Computed properties of SrHg5Bi4 (P-3m1)

SrHg5Bi4 was derived from SrMg5Bi4 (P-3m1; itself a constructed crystal) by replacing Mg by Hg.

VASP relaxed the cell in r2SCAN, with PBE PAW potentials (Sr_sv, Hg, Bi_d), a 450 eV cutoff, Gaussian smearing of 0.1 eV. That geometry also served for the hybrid HSE06 (VASP). A copy was also relaxed with PBEsol (VASP).

Computing times, on virtual CPUs of a shared Intel Xeon server
Method | k-points | One run
r2SCAN (VASP) | 7×7×2 | not given
r2SCAN (GPAW) | 7×7×2 | 5.5 min on 8 CPUs
PBEsol (VASP) | 7×7×2 | not given
mTASK (VASP) | 7×7×2 | not given
revTPSS (VASP) | 7×7×2 | not given
HSE06 (VASP) | 6×6×2 | not given
One run is the wall time to compute the 10-atom cell from scratch, at fixed geometry with those k-points, plus any analysis of its bands, orbitals and charges, which differs between methods. HSE06 (VASP) takes its exact exchange from every second k-point along each axis.

A machine-learned potential finds that this structure, once disturbed, distorts and gains at least 55 meV per atom. HSE06 tends to make a metal's bands too wide and its moments too large, so a GGA is often nearer to measurement. The density of states is a broadened average over interpolated bands, and can be 20% or more from the value at the Fermi level itself.

data_SrHg5Bi4
_symmetry_space_group_name_H-M 'P-3m1'
_symmetry_Int_Tables_number 164
_cell_length_a 4.802
_cell_length_b 4.802
_cell_length_c 15.908
_cell_angle_alpha 90
_cell_angle_beta 90
_cell_angle_gamma 120
loop_
_atom_site_label
_atom_site_fract_x
_atom_site_fract_y
_atom_site_fract_z
Hg1 0 0 0.5
Hg2 0.3333 0.6667 0.1971
Hg3 0.6667 0.3333 0.322
Sr1 0 0 0
Bi1 0.3333 0.6667 0.396
Bi2 0.6667 0.3333 0.1265

Formation energy (eV/atom): r2SCAN gives −0.061, PBEsol gives −0.075
Volume per atom (Å³): r2SCAN gives 31.78, PBEsol gives 30.37
Density of states at E_F (states/eV per atom): r2SCAN gives 0.36, HSE06 gives 0.28, PBEsol gives 0.36

It has no band gap in r2SCAN. It has none in HSE06 either. The machine-learned potential SevenNet-l3i5 has no result, as it relaxes the crystal to another structure.